Relaxed point defects in Cu2ZnSiS4 (Pc)

Each is one defect in a periodic cell, named by the atoms that it adds and removes. Nearby atoms may have rearranged, and its site needn't be the most stable one. Unless it was free, the lattice is the bulk crystal's, which may come from another functional.

Si in place of one S atom (Cu16S31Si9Zn8, charge -1, atomic moments summing to 0.5 μB), relaxed in r2SCAN:
64
Lattice="-6.109 6.3676 7.373 6.109 6.3676 -7.373 -6.1145 6.3676 -7.3747" pbc="T T T"
S 0.75 11.814 -11.085
S -2.171 13.802 -10.99
S 0.748 8.427 -9.303
Zn -0.013 10.652 -9.267
Cu -3.08 8.436 -9.198
Cu 3.019 8.477 -9.239
Cu -3.104 14.838 -9.21
S -2.344 10.619 -9.146
S -2.225 7.249 -7.432
Cu 0.039 7.317 -7.363
S 3.773 7.25 -7.443
Si -3.013 11.629 -7.374
S 0.917 11.606 -7.369
S -5.16 11.669 -7.403
S -2.288 13.641 -7.42
S -5.183 18.024 -7.362
Zn -3.149 8.413 -5.559
Si -5.436 8.543 -5.644
Cu -6.203 10.72 -5.601
S -2.258 10.665 -5.631
Zn -3.06 14.816 -5.579
S 0.756 8.449 -5.459
Zn 3.116 8.407 -5.516
Cu 0.002 10.621 -5.535
S -5.396 14.84 -5.478
Cu -6.135 17.027 -5.534
Si -6.094 7.499 -3.756
S -5.352 11.824 -3.765
Cu -3.081 5.409 -3.685
Cu 3.042 5.356 -3.689
S 0.765 5.453 -3.738
S -2.093 7.481 -3.682
Si 0.026 7.464 -3.696
Cu -3.059 11.75 -3.736
S 0.763 11.839 -3.737
Si -6.083 13.839 -3.709
S -8.227 13.864 -3.68
S -2.125 13.853 -3.688
S 0.763 2.079 -1.99
Zn 0.004 4.288 -1.873
S -5.379 8.418 -1.903
Cu -3.108 8.458 -1.88
S 0.748 8.453 -1.924
Zn -6.109 10.612 -1.907
Zn 0 10.67 -1.869
S -2.334 4.273 -1.782
S -8.453 10.635 -1.792
S -2.339 10.632 -1.805
Cu -0.062 1.002 -0.102
S -2.295 7.267 -0.068
Si -3.054 5.266 -0.022
Cu -6.123 7.334 -0.015
Cu -0.015 7.357 -0.001
S -5.19 11.58 -0.004
Si -3.052 11.611 -0.038
Si -9.135 11.655 -0.029
S -8.429 10.666 1.747
S -2.302 10.654 1.735
S -2.358 4.316 1.759
Zn -3.045 8.438 1.789
Cu -6.157 10.636 1.837
S -5.386 8.46 1.872
Si -6.09 7.475 3.634
Cu -3.065 5.413 3.696

Si in place of one Cu atom (Cu15S32Si9Zn8, charge +3), loosely relaxed in r2SCAN:
64
Lattice="-6.109 6.3676 7.373 6.109 6.3676 -7.373 -6.1145 6.3676 -7.3747" pbc="T T T"
S 0.734 11.837 -11.101
S -2.184 13.906 -11.004
S 0.743 8.426 -9.304
Cu 3.02 8.448 -9.224
Cu -3.12 8.463 -9.249
S -2.34 10.63 -9.209
Zn 0.015 10.633 -9.223
Si -3.037 14.809 -9.233
S -2.306 7.218 -7.477
Si -3.106 11.544 -7.463
S -2.329 13.714 -7.483
Cu -0.03 7.322 -7.42
S 3.826 7.258 -7.413
S -5.218 11.612 -7.404
S 0.914 11.645 -7.36
Cu -6.1 13.714 -7.358
S -5.22 17.972 -7.306
Zn 2.971 8.514 -5.701
S -2.322 10.706 -5.672
Zn -3.034 8.447 -5.604
Cu -6.163 10.636 -5.566
Cu -0.057 10.662 -5.554
S -5.402 8.474 -5.463
S 0.676 8.479 -5.523
S -5.421 14.838 -5.464
Cu -6.195 16.99 -5.502
Zn -3.121 14.908 -5.429
S 0.767 5.435 -3.755
Si 0.033 7.405 -3.817
S -5.354 11.831 -3.785
S 0.764 11.825 -3.757
Cu -3.083 5.449 -3.661
Cu 3.032 5.415 -3.704
Si -5.983 7.489 -3.671
S -2.084 7.524 -3.669
Cu -3.081 11.747 -3.703
S -8.257 13.805 -3.662
Si -6.113 13.83 -3.693
S -2.135 13.824 -3.683
S 0.729 2.061 -1.933
Zn -0.057 4.252 -1.902
S -5.319 8.442 -1.9
S 0.889 8.435 -1.939
Zn -5.963 10.66 -1.931
Zn -0.023 10.813 -1.87
S -2.376 4.268 -1.805
Cu -3.031 8.467 -1.821
S -8.476 10.528 -1.798
S -2.325 10.641 -1.788
Cu -0.008 0.979 0.001
Si -3.045 5.281 -0.041
S -2.26 7.274 -0.045
Cu -6.131 7.373 -0.021
S -5.192 11.61 0.004
Si -3.044 11.624 -0.009
Si -9.216 11.633 0.08
S -2.31 4.294 1.73
Zn -3.059 8.423 1.82
Cu -6.131 10.615 1.818
S -8.403 10.689 1.794
S -2.336 10.663 1.776
S -5.401 8.454 1.892
Cu -3.064 5.357 3.646
Si -6.098 7.471 3.66

Si in place of one Cu atom (Cu15S32Si9Zn8, charge +2, atomic moments summing to 0.6 μB), loosely relaxed in r2SCAN:
64
Lattice="-6.109 6.3676 7.373 6.109 6.3676 -7.373 -6.1145 6.3676 -7.3747" pbc="T T T"
S 0.711 11.851 -11.101
S -2.22 13.943 -10.911
S 0.751 8.427 -9.319
Cu 3.026 8.448 -9.21
Cu -3.11 8.453 -9.244
S -2.341 10.613 -9.192
Zn 0.004 10.632 -9.238
Si -3.058 14.917 -9.055
S -2.307 7.279 -7.434
Cu -0.028 7.33 -7.421
S 3.826 7.276 -7.391
Si -3.075 11.497 -7.408
S -5.202 11.596 -7.397
S 0.925 11.615 -7.366
S -2.256 13.533 -7.38
Cu -6.103 13.707 -7.379
S -5.179 17.967 -7.362
Zn -3.105 8.406 -5.558
Zn 2.975 8.485 -5.62
Cu -6.164 10.636 -5.563
S -2.332 10.616 -5.621
Cu -0.061 10.643 -5.553
S 0.668 8.462 -5.514
Zn -3.083 14.825 -5.509
S -5.398 14.851 -5.495
Cu -6.161 17.016 -5.537
S -5.458 8.458 -5.444
S 0.753 5.43 -3.762
Si -0.015 7.401 -3.802
S -5.332 11.848 -3.799
S 0.76 11.826 -3.764
Cu -3.103 5.38 -3.723
Cu 3.026 5.437 -3.671
S -2.142 7.463 -3.669
Cu -3.058 11.752 -3.701
Si -6.092 13.848 -3.724
S -2.127 13.837 -3.671
S -8.234 13.873 -3.694
Si -6.06 7.497 -3.641
S 0.786 8.408 -1.992
S 0.739 2.053 -1.933
Zn -0.04 4.251 -1.903
S -5.35 8.465 -1.889
Zn -5.986 10.708 -1.926
Zn -0.011 10.734 -1.889
S -8.387 10.78 -1.889
S -2.367 4.264 -1.819
Cu -3.058 8.468 -1.833
S -2.326 10.642 -1.778
Cu -0.005 0.958 -0.006
Si -3.04 5.264 -0.048
Cu -6.092 7.343 -0.003
S -2.272 7.267 -0.05
S -5.175 11.622 0.008
Si -3.032 11.642 -0.004
Si -9.159 11.663 -0.01
S -2.312 4.288 1.725
S -8.413 10.649 1.715
Zn -3.054 8.463 1.797
Cu -6.145 10.617 1.805
S -2.315 10.694 1.781
S -5.392 8.461 1.895
Cu -3.071 5.444 3.577
Si -6.093 7.469 3.66

Si in place of one Zn atom (Cu16S32Si9Zn7, charge +2), relaxed in r2SCAN:
64
Lattice="-6.109 6.3676 7.373 6.109 6.3676 -7.373 -6.1145 6.3676 -7.3747" pbc="T T T"
S 0.76 11.826 -11.12
S -2.087 13.899 -11.061
S 0.74 8.429 -9.312
Cu -3.089 8.48 -9.227
Cu 3.02 8.465 -9.246
S -2.342 10.642 -9.209
Zn 0.01 10.646 -9.247
Cu -3.079 14.854 -9.215
Si -3.086 11.618 -7.481
S 3.847 7.277 -7.44
Cu -6.093 7.362 -7.387
Cu -0.015 7.371 -7.374
S -5.205 11.611 -7.393
S 0.924 11.602 -7.355
S -2.293 13.589 -7.409
S -2.329 7.357 -7.332
S -5.203 17.987 -7.342
Si -3.022 8.441 -5.564
Zn 3.097 8.454 -5.605
S -2.336 10.525 -5.635
Cu -6.116 10.62 -5.565
Zn -3.079 14.785 -5.556
S -5.232 8.455 -5.481
S 0.752 8.478 -5.498
Cu -0.044 10.616 -5.524
S -5.408 14.827 -5.478
Cu -6.176 16.991 -5.534
S 0.742 5.481 -3.751
S -2.181 7.562 -3.77
S -5.35 11.815 -3.751
Cu -3.077 5.437 -3.712
Cu 3.039 5.445 -3.726
Si 0.093 7.497 -3.741
Cu -3.072 11.734 -3.667
S 0.757 11.825 -3.747
S -8.247 13.839 -3.668
Si -6.102 13.827 -3.712
S -2.135 13.811 -3.688
Si -6.064 7.447 -3.639
S 0.749 2.071 -1.951
Zn -0.028 4.269 -1.904
S -5.366 8.445 -1.901
S 0.734 8.446 -1.944
Cu -3.106 8.469 -1.863
Zn -6.111 10.672 -1.877
Zn -0.008 10.675 -1.886
S -2.357 4.286 -1.825
S -2.336 10.632 -1.776
S -8.459 10.693 -1.758
S -2.295 7.269 -0.078
Si -3.036 5.261 -0.035
Cu -6.121 7.322 0.015
Cu -0.015 7.344 -0.009
Si -9.192 11.588 0.031
S -5.187 11.639 0.004
Si -3.036 11.642 -0.012
S -2.273 4.293 1.735
Zn -3.06 8.435 1.799
Cu -6.134 10.642 1.82
S -8.412 10.657 1.774
S -2.327 10.668 1.76
S -5.399 8.467 1.891
Si -6.097 7.464 3.648
Cu -3.072 5.384 3.653

Si in place of one Zn atom (Cu16S32Si9Zn7, charge +1, atomic moments summing to 0.6 μB), loosely relaxed in r2SCAN:
64
Lattice="-6.109 6.3676 7.373 6.109 6.3676 -7.373 -6.1145 6.3676 -7.3747" pbc="T T T"
S 0.743 11.82 -11.108
S -2.158 13.832 -11.054
S 0.754 8.441 -9.315
Cu -3.077 8.442 -9.193
Cu 3.029 8.489 -9.222
Zn -0.002 10.649 -9.245
Cu -3.14 14.803 -9.236
S -2.345 10.621 -9.141
S -2.243 7.187 -7.436
Cu 0.028 7.337 -7.397
S 3.84 7.264 -7.435
Cu -6.096 7.352 -7.366
S -5.175 11.605 -7.351
Si -3.039 11.644 -7.396
S 0.938 11.622 -7.37
S -2.297 13.638 -7.432
S -5.184 17.974 -7.359
Si -3.048 8.548 -5.731
Zn 3.085 8.448 -5.592
Zn -3.064 14.785 -5.556
S 0.734 8.486 -5.513
Cu -6.123 10.605 -5.533
Cu 0.008 10.665 -5.526
S -2.251 10.759 -5.549
S -5.398 14.824 -5.48
Cu -6.158 16.995 -5.539
S -5.355 8.428 -5.422
S -2.212 7.59 -3.857
Si 0.019 7.501 -3.766
Cu 3.016 5.373 -3.689
Cu -3.085 5.457 -3.736
S 0.721 5.488 -3.75
S -5.354 11.83 -3.733
S 0.782 11.84 -3.719
S -8.238 13.849 -3.674
Si -6.096 13.838 -3.71
S -2.111 13.87 -3.662
Si -6.128 7.437 -3.65
Cu -3.078 11.807 -3.63
S 0.693 8.426 -1.959
S 0.759 2.083 -1.921
Zn -0.005 4.294 -1.876
S -5.382 8.436 -1.914
Cu -3.11 8.452 -1.918
Zn -6.121 10.659 -1.877
Zn -0.009 10.663 -1.88
S -2.344 4.307 -1.828
S -8.464 10.595 -1.805
S -2.342 10.627 -1.781
S -2.295 7.28 -0.092
Si -3.029 5.271 -0.04
Cu -6.125 7.339 0.01
Cu -0.013 7.325 -0.002
Si -9.156 11.547 -0.024
S -5.176 11.606 0.013
Si -3.032 11.626 -0.012
S -2.282 4.297 1.731
Zn -3.049 8.433 1.793
S -8.417 10.639 1.762
Cu -6.143 10.628 1.831
S -2.314 10.658 1.762
S -5.387 8.46 1.905
Cu -3.047 5.386 3.665
Si -6.077 7.476 3.678

Zn in place of one Cu atom (Cu39S80Si20Zn21, charge +1), relaxed in r2SCAN:
160
Lattice="0.0055 0 14.7478 -12.2208 6.3676 7.3722 -6.109 -12.7352 7.373" pbc="T T T"
S -2.118 1.095 3.648
Cu -3.069 -1.002 3.662
S -5.36 -4.294 5.436
S -5.388 2.081 5.434
Cu -3.087 -4.279 5.517
Zn -6.132 -2.092 5.489
S -2.337 -2.099 5.574
S -8.449 4.266 5.58
Si -3.047 -1.144 7.349
S -8.399 0.906 7.321
Cu -6.107 -11.758 7.358
S -5.176 -7.484 7.378
Cu -6.111 -5.391 7.362
Si -9.147 -1.106 7.351
S -5.182 -1.117 7.376
S -2.275 0.894 7.37
Cu -6.124 0.972 7.387
S -11.286 5.251 7.38
S -8.415 -8.448 9.118
S -8.42 -2.077 9.125
S -2.303 -2.071 9.124
S -8.424 4.291 9.13
Cu -6.143 -8.46 9.2
Zn -9.17 -4.293 9.173
Zn -3.054 -4.302 9.178
Cu -6.151 -2.092 9.209
Zn -9.167 2.072 9.183
Cu -12.253 4.269 9.201
S -5.393 -10.635 9.269
S -5.392 -4.265 9.266
S -11.503 2.097 9.264
S -5.401 2.105 9.272
Si -6.046 -11.634 11.039
S -11.451 -7.27 10.998
Cu -9.172 -7.335 11.015
S -5.337 -7.266 10.991
Si -12.198 -5.254 11.036
Si -6.085 -5.256 11.038
Cu -9.175 -0.98 11.045
S -11.454 -0.905 11.002
S -5.345 -0.905 11.006
Si -12.197 1.102 11.034
Si -6.092 1.1 11.046
S -11.458 5.458 11.005
S -8.232 -5.251 11.068
Cu -3.066 -0.983 11.051
S -14.342 1.115 11.068
S -8.233 1.111 11.073
S -2.118 1.104 11.074
S -5.362 -10.659 12.818
S -11.472 -4.29 12.811
S -5.359 -4.29 12.812
S -11.471 2.073 12.809
S -5.359 2.081 12.81
Zn -9.162 -10.659 12.896
Zn -12.239 -8.386 12.86
Zn -6.048 -8.426 12.85
Cu -15.307 -4.269 12.889
Cu -9.198 -4.271 12.891
Cu -3.087 -4.278 12.894
Zn -12.223 -2.067 12.859
Zn -6.115 -2.072 12.863
Cu -9.2 2.092 12.894
Zn -12.213 4.284 12.871
S -8.427 -8.432 12.951
S -14.558 -2.096 12.951
S -8.448 -2.099 12.953
S -2.338 -2.103 12.955
S -8.453 4.268 12.955
Cu -6.091 -11.753 14.742
Si -15.252 -7.471 14.728
S -14.508 -5.464 14.686
S -8.392 -5.468 14.688
Cu -12.227 -5.386 14.736
Cu -6.107 -5.39 14.733
Si -15.251 -1.102 14.72
Si -9.144 -1.104 14.722
Si -3.032 -1.11 14.722
S -14.504 0.908 14.691
S -8.397 0.905 14.695
S -2.275 0.899 14.687
Cu -12.221 0.975 14.731
Cu -6.117 0.975 14.722
S -11.29 -7.488 14.768
Si -9.153 -7.456 14.758
S -5.172 -7.484 14.759
S -11.286 -1.118 14.754
S -5.174 -1.113 14.754
S -11.289 5.252 14.756
S -8.408 -8.439 16.508
Zn -15.265 -4.292 16.54
S -14.527 -2.076 16.494
S -8.415 -2.075 16.496
S -2.299 -2.081 16.496
Zn -9.167 2.075 16.546
S -8.42 4.293 16.501
Zn -9.189 -10.635 16.612
S -5.389 -10.632 16.645
Cu -12.266 -8.455 16.595
Cu -6.135 -8.458 16.584
S -11.501 -4.268 16.638
Zn -9.165 -4.29 16.552
S -5.388 -4.27 16.637
Zn -3.05 -4.301 16.553
Cu -12.255 -2.093 16.578
Cu -6.144 -2.1 16.571
S -11.502 2.099 16.637
S -5.4 2.105 16.63
Cu -12.25 4.274 16.583
Si -6.076 -11.633 18.415
Cu -15.279 -7.341 18.423
S -11.451 -7.27 18.386
Cu -9.17 -7.335 18.431
S -5.335 -7.27 18.378
Si -12.194 -5.26 18.411
Si -6.081 -5.264 18.408
S -14.342 -5.249 18.439
S -8.226 -5.248 18.44
Cu -15.273 -0.975 18.414
Cu -9.171 -0.976 18.415
S -11.45 -0.902 18.375
S -5.339 -0.918 18.378
S -14.339 1.119 18.442
Si -12.194 1.105 18.409
S -8.219 1.116 18.446
Si -6.089 1.079 18.375
S -11.45 5.462 18.382
S -5.356 -10.654 20.185
Zn -12.226 -8.435 20.241
Zn -6.107 -8.434 20.232
S -11.471 -4.288 20.184
Zn -12.218 -2.068 20.231
S -11.466 2.079 20.182
Zn -12.222 4.295 20.24
Cu -9.196 -10.641 20.265
S -8.445 -8.468 20.327
Cu -15.299 -4.271 20.268
Cu -9.196 -4.274 20.266
S -14.558 -2.095 20.323
S -8.452 -2.098 20.324
Cu -9.195 2.092 20.268
Si -15.25 -7.47 22.098
S -11.283 -7.479 22.129
Si -9.139 -7.464 22.09
S -14.507 -5.462 22.066
S -8.389 -5.461 22.066
Cu -12.224 -5.385 22.109
Si -15.242 -1.103 22.098
S -11.284 -1.113 22.127
S -14.503 0.905 22.066
Cu -12.22 0.98 22.103
Zn -9.184 -10.644 23.863
Cu -12.26 -8.452 23.947
Zn -15.269 -4.291 23.921
S -14.524 -2.075 23.872
S -11.502 -4.265 24.013
Cu -12.253 -2.089 23.951
Cu -15.278 -7.341 25.795
S -14.336 -5.251 25.814
Cu -15.275 -0.977 25.792

Cu in place of one Zn atom (Cu41S80Si20Zn19, charge -1), relaxed in r2SCAN:
160
Lattice="0.0055 0 14.7478 -12.2208 6.3676 7.3722 -6.109 -12.7352 7.373" pbc="T T T"
Cu -3.063 -0.977 3.673
S -5.366 -4.289 5.439
S -5.366 2.08 5.436
Cu -3.091 -4.276 5.52
Zn -6.117 -2.071 5.488
S -2.342 -2.099 5.582
S -8.454 4.261 5.58
Si -9.149 -1.105 7.349
S -8.404 0.902 7.318
S -2.289 0.904 7.321
Cu -6.113 -11.756 7.393
S -5.174 -7.482 7.393
Cu -6.111 -5.396 7.367
S -5.18 -1.115 7.382
Si -3.033 -1.105 7.351
Cu -6.12 0.978 7.357
S -11.286 5.253 7.38
S -8.423 -8.44 9.127
S -8.423 -2.078 9.124
S -2.31 -2.076 9.127
S -8.422 4.296 9.121
Zn -9.159 -10.663 9.185
Cu -6.146 -8.485 9.21
Zn -9.17 -4.298 9.175
Zn -3.05 -4.303 9.173
Cu -6.15 -2.092 9.208
Zn -9.163 2.092 9.172
Cu -12.25 4.281 9.208
S -5.374 -10.633 9.266
S -5.393 -4.265 9.272
S -11.506 2.098 9.266
S -5.396 2.1 9.266
Si -6.081 -11.611 11.002
S -11.459 -7.271 11.008
Cu -9.176 -7.343 11.048
S -5.343 -7.271 11.002
Si -12.202 -5.261 11.041
Si -6.086 -5.269 11.04
Cu -9.178 -0.976 11.045
Cu -3.061 -0.975 11.05
S -11.46 -0.906 11.011
S -5.345 -0.902 11.007
Si -12.2 1.105 11.037
Si -6.09 1.108 11.038
S -11.453 5.471 11.005
S -8.24 -11.623 11.073
S -8.233 -5.25 11.07
S -14.346 1.114 11.066
S -8.235 1.116 11.066
S -5.362 -10.664 12.805
S -11.473 -4.296 12.815
S -5.361 -4.289 12.813
S -11.476 2.081 12.809
S -5.365 2.082 12.81
Zn -12.221 4.312 12.849
Cu -9.2 -10.64 12.892
Zn -6.105 -8.454 12.851
Zn -12.236 -8.432 12.871
Cu -15.31 -4.295 12.924
Cu -9.2 -4.277 12.898
Cu -3.085 -4.274 12.894
Zn -12.242 -2.082 12.87
Zn -6.115 -2.072 12.862
Cu -9.2 2.099 12.891
S -8.449 -8.465 12.955
S -14.569 -2.103 12.96
S -8.451 -2.099 12.953
S -2.335 -2.097 12.957
S -8.452 4.274 12.953
Cu -6.111 -11.754 14.728
Si -9.144 -7.471 14.725
Si -15.239 -7.429 14.721
S -8.395 -5.462 14.701
S -14.525 -5.447 14.734
Cu -12.257 -5.396 14.741
Cu -6.112 -5.393 14.738
Si -9.148 -1.105 14.725
Si -3.03 -1.101 14.725
S -14.515 0.906 14.689
S -8.399 0.905 14.692
S -2.288 0.905 14.695
Cu -12.233 0.976 14.731
Cu -6.115 0.976 14.731
S -11.285 -7.481 14.757
S -5.176 -7.487 14.75
Si -15.239 -1.127 14.763
S -11.289 -1.116 14.756
S -5.178 -1.118 14.755
S -11.29 5.25 14.757
Zn -9.165 -10.66 16.55
S -8.416 -8.444 16.5
S -14.544 -2.121 16.496
S -8.418 -2.081 16.496
S -2.303 -2.077 16.498
S -8.42 4.295 16.501
S -5.39 -10.637 16.641
Cu -12.261 -8.456 16.583
Cu -6.142 -8.46 16.581
Cu -15.317 -4.292 16.551
S -11.505 -4.271 16.645
Zn -9.187 -4.299 16.559
S -5.39 -4.269 16.644
Zn -3.051 -4.294 16.551
Cu -12.282 -2.097 16.572
Cu -6.146 -2.094 16.582
S -11.504 2.097 16.64
Zn -9.165 2.077 16.551
S -5.393 2.098 16.639
Cu -12.257 4.275 16.583
S -8.231 -11.618 18.442
Si -6.081 -11.626 18.418
Cu -15.272 -7.314 18.412
S -11.449 -7.271 18.381
Cu -9.173 -7.345 18.425
S -5.344 -7.274 18.387
Si -12.238 -5.265 18.413
S -8.229 -5.253 18.445
Si -6.086 -5.266 18.415
S -14.347 -5.228 18.403
Cu -15.275 -0.992 18.381
Cu -9.176 -0.98 18.416
S -11.456 -0.907 18.373
S -5.341 -0.904 18.38
S -14.343 1.113 18.443
Si -12.199 1.1 18.411
S -8.23 1.111 18.44
Si -6.085 1.106 18.411
S -11.452 5.465 18.381
S -5.361 -10.663 20.191
Zn -12.226 -8.426 20.229
Cu -15.299 -4.28 20.236
S -11.467 -4.29 20.184
Zn -12.227 -2.083 20.226
S -11.471 2.076 20.181
Zn -12.213 4.303 20.248
Cu -9.198 -10.641 20.268
S -8.445 -8.465 20.333
Zn -6.1 -8.442 20.261
Cu -9.198 -4.274 20.269
S -14.563 -2.097 20.321
S -8.447 -2.098 20.327
Cu -9.197 2.093 20.264
Si -15.252 -7.469 22.095
S -11.288 -7.48 22.13
Si -9.142 -7.472 22.102
S -14.511 -5.461 22.059
S -8.392 -5.463 22.069
Cu -12.228 -5.384 22.105
Si -15.251 -1.109 22.091
S -11.287 -1.118 22.125
S -14.507 0.904 22.066
Cu -12.223 0.977 22.105
Zn -15.27 -4.3 23.92
S -14.529 -2.076 23.871
Cu -12.255 -8.459 23.954
S -11.502 -4.268 24.015
Cu -12.256 -2.091 23.954
Cu -15.275 -7.339 25.801
S -14.338 -5.244 25.82
Cu -15.281 -0.983 25.803

One Cu vacancy (Cu39S80Si20Zn20, charge -1), relaxed in r2SCAN:
159
Lattice="0.0055 0 14.7478 -12.2208 6.3676 7.3722 -6.109 -12.7352 7.373" pbc="T T T"
Cu -3.049 -0.966 3.668
S -5.367 -4.29 5.437
S -5.366 2.086 5.437
Cu -3.09 -4.277 5.518
Zn -6.115 -2.068 5.485
S -2.343 -2.101 5.581
S -8.456 4.272 5.578
Si -9.147 -1.098 7.35
Si -3.035 -1.106 7.35
S -8.405 0.909 7.318
S -2.293 0.902 7.318
S -5.181 -7.495 7.377
Cu -6.112 -5.402 7.361
S -5.183 -1.116 7.381
Cu -6.12 0.98 7.356
S -11.286 5.321 7.39
Zn -9.124 -10.707 9.132
S -8.42 -8.453 9.122
S -8.422 -2.077 9.123
S -2.312 -2.075 9.126
S -8.419 4.291 9.124
Cu -6.139 -8.49 9.212
Zn -9.167 -4.299 9.173
Zn -3.054 -4.294 9.179
Cu -6.148 -2.092 9.209
Zn -9.17 2.086 9.179
Cu -12.251 4.3 9.175
S -5.417 -10.653 9.289
S -5.395 -4.27 9.267
S -11.51 2.114 9.267
S -5.393 2.103 9.262
Si -6.075 -11.61 11.039
S -11.457 -7.274 11.007
Cu -9.173 -7.35 11.038
S -5.347 -7.273 11.002
Si -12.203 -5.265 11.035
Si -6.086 -5.267 11.04
Cu -9.175 -0.974 11.044
S -11.458 -0.9 11.003
S -5.339 -0.9 11.004
Si -12.2 1.112 11.032
Si -6.082 1.11 11.037
S -11.458 5.469 11.01
S -8.229 -11.605 11.079
S -8.233 -5.253 11.068
Cu -3.049 -0.963 11.053
S -14.346 1.113 11.062
S -8.23 1.115 11.067
S -5.366 -10.662 12.843
S -11.476 -4.29 12.809
S -5.36 -4.285 12.807
S -11.479 2.082 12.809
S -5.356 2.077 12.81
Cu -9.201 -10.635 12.893
Zn -12.239 -8.431 12.87
Zn -6.106 -8.448 12.861
Cu -15.339 -4.286 12.892
Cu -9.201 -4.271 12.891
Cu -3.082 -4.258 12.894
Zn -12.232 -2.073 12.858
Zn -6.107 -2.064 12.863
Cu -9.203 2.093 12.889
Zn -12.223 4.312 12.854
S -8.449 -8.461 12.956
S -14.564 -2.106 12.953
S -8.448 -2.096 12.953
S -2.332 -2.091 12.958
S -8.449 4.268 12.953
Cu -6.122 -11.771 14.733
Si -15.295 -7.473 14.724
Si -9.141 -7.467 14.725
S -14.513 -5.468 14.696
S -8.397 -5.455 14.694
Cu -12.241 -5.389 14.737
Cu -6.114 -5.378 14.736
Si -15.26 -1.115 14.726
Si -9.144 -1.101 14.724
Si -3.025 -1.066 14.722
S -14.515 0.9 14.694
S -8.4 0.907 14.694
S -2.228 0.877 14.691
Cu -12.232 0.975 14.731
Cu -6.112 0.973 14.732
S -11.285 -7.477 14.756
S -5.175 -7.471 14.751
S -11.289 -1.118 14.752
S -5.185 -1.125 14.757
S -11.285 5.244 14.757
S -8.416 -8.439 16.497
Zn -15.343 -4.317 16.542
Zn -3.049 -4.274 16.548
S -14.535 -2.092 16.493
S -8.42 -2.075 16.499
S -2.307 -2.07 16.496
S -8.412 4.291 16.499
Zn -9.16 -10.663 16.554
S -5.394 -10.639 16.605
Cu -12.259 -8.457 16.577
Cu -6.14 -8.46 16.575
S -11.505 -4.266 16.64
Zn -9.169 -4.293 16.552
S -5.393 -4.265 16.647
Cu -12.264 -2.091 16.579
Cu -6.146 -2.089 16.587
S -11.506 2.1 16.636
Zn -9.165 2.076 16.554
S -5.376 2.094 16.638
Cu -12.26 4.278 16.583
S -8.225 -11.604 18.434
Si -6.07 -11.608 18.407
Cu -15.288 -7.344 18.418
S -11.453 -7.27 18.38
Cu -9.17 -7.348 18.428
S -5.345 -7.275 18.382
Si -12.205 -5.263 18.41
S -8.23 -5.252 18.441
Si -6.083 -5.27 18.413
S -14.343 -5.248 18.44
Cu -15.284 -0.981 18.41
Cu -9.174 -0.972 18.419
S -11.456 -0.897 18.378
S -5.334 -0.899 18.383
S -14.342 1.114 18.443
Si -12.196 1.117 18.416
S -8.224 1.115 18.441
Si -6.076 1.111 18.406
S -11.46 5.469 18.371
S -5.369 -10.68 20.161
Zn -6.094 -8.501 20.23
Zn -12.221 -8.443 20.238
S -11.471 -4.286 20.183
Zn -12.223 -2.067 20.232
S -11.476 2.101 20.179
Cu -9.182 -10.674 20.303
S -8.447 -8.476 20.329
Cu -15.311 -4.273 20.268
Cu -9.195 -4.275 20.268
S -14.559 -2.095 20.326
S -8.449 -2.096 20.327
Cu -9.201 2.099 20.26
Zn -12.203 4.357 20.283
Si -15.25 -7.473 22.098
S -11.281 -7.485 22.127
Si -9.131 -7.484 22.098
S -14.502 -5.465 22.067
S -8.392 -5.466 22.067
Cu -12.218 -5.392 22.108
Si -15.251 -1.097 22.096
S -11.286 -1.107 22.126
S -14.506 0.91 22.066
Cu -12.22 0.993 22.102
Zn -15.284 -4.296 23.922
S -14.527 -2.076 23.867
Cu -12.245 -8.471 23.951
S -11.499 -4.266 24.013
Cu -12.254 -2.09 23.95
Cu -15.289 -7.342 25.794
S -14.337 -5.249 25.814
Cu -15.283 -0.98 25.794
